Relaxed structures: P63/mmc WSe2(0001) on Pmc21 InGaN2(010) [wurtzite (10-10)]

2 cells of WSe2(0001) on 1 of InGaN2(010), with [11-20] along [100]; the film is strained by +1.3% and −4.6% in the plane and +1.4% along its normal. The learned potential PET-MAD placed the film on the substrate, for up to three pairs of terminations. DFT then relaxed up to 6 Å on each side of the interface, with the rest of the substrate held and the rest of the film rigid, and the same atoms of each slab alone.

The strained slab of P63/mmc WSe2(0001) alone (16 Se and 8 W atoms), relaxed in r2SCAN+rVV10:
24
Lattice="3.3411 0 0 0 5.4497 0 0 0 38.4" pbc="T T F"
Se 1.643 0.954 7.495
Se 3.314 3.679 7.495
W 3.314 1.838 9.179
W 1.643 4.563 9.179
Se 1.643 0.954 10.861
Se 3.314 3.679 10.861
Se 3.314 0.11 14.137
Se 1.643 2.834 14.137
W 3.314 1.95 15.825
W 1.644 4.674 15.825
Se 3.313 0.111 17.512
Se 1.643 2.836 17.512
Se 3.311 1.947 20.765
Se 1.64 4.672 20.765
W 3.31 0.107 22.451
W 1.639 2.832 22.451
Se 3.311 1.945 24.137
Se 1.641 4.67 24.137
Se 3.321 0.123 27.476
Se 1.65 2.848 27.476
W 3.321 1.964 29.158
W 1.65 4.689 29.158
Se 3.322 0.127 30.843
Se 1.651 2.852 30.843

The interface (8 Ga, 8 In, 16 N, 16 Se and 8 W atoms), relaxed in r2SCAN+rVV10:
56
Lattice="3.3411 0 0 0 5.4497 0 0 0 60.48" pbc="T T F"
N 1.67 3.511 6.522
Ga 1.668 5.277 6.888
N 3.338 0.595 7.471
In 0.001 2.744 7.47
N 3.34 3.261 9.633
In 3.338 5.421 9.623
Ga 1.67 2.728 10.535
N 1.668 0.78 10.646
N 1.671 3.499 12.324
Ga 1.671 5.442 12.423
N 0 0.553 13.332
In 0 2.724 13.398
In 0 5.449 15.422
N 0 3.278 15.488
Ga 1.671 2.717 16.396
N 1.671 0.774 16.495
N 1.671 3.499 18.173
Ga 1.671 5.442 18.272
N 0 0.553 19.18
In 0 2.724 19.246
N 0 3.278 21.336
In 0 5.449 21.27
Ga 1.671 2.717 22.245
N 1.671 0.774 22.344
N 1.671 3.505 24.024
Ga 1.671 0.004 24.126
N 0 0.55 25.015
In 0.001 2.706 25.062
In 0.001 0.022 27.158
N 0.001 3.325 27.202
Ga 1.672 2.597 27.855
N 1.672 0.793 28.111
Se 0.005 0.737 30.687
Se 1.676 3.439 30.673
W 1.676 1.599 32.375
W 0.005 4.345 32.355
Se 1.676 3.457 34.038
Se 0.005 0.72 34.062
Se 0.007 2.696 37.425
Se 1.678 5.42 37.425
W 1.678 1.811 39.113
W 0.007 4.536 39.113
Se 0.006 2.697 40.799
Se 1.677 5.422 40.799
Se 1.675 1.808 44.053
Se 0.004 4.533 44.053
W 0.003 2.693 45.739
W 1.674 5.418 45.739
Se 1.675 1.807 47.425
Se 0.005 4.532 47.425
Se 0.014 2.709 50.763
Se 1.685 5.434 50.763
W 1.685 1.825 52.445
W 0.014 4.55 52.445
Se 0.015 2.713 54.131
Se 1.686 5.438 54.131
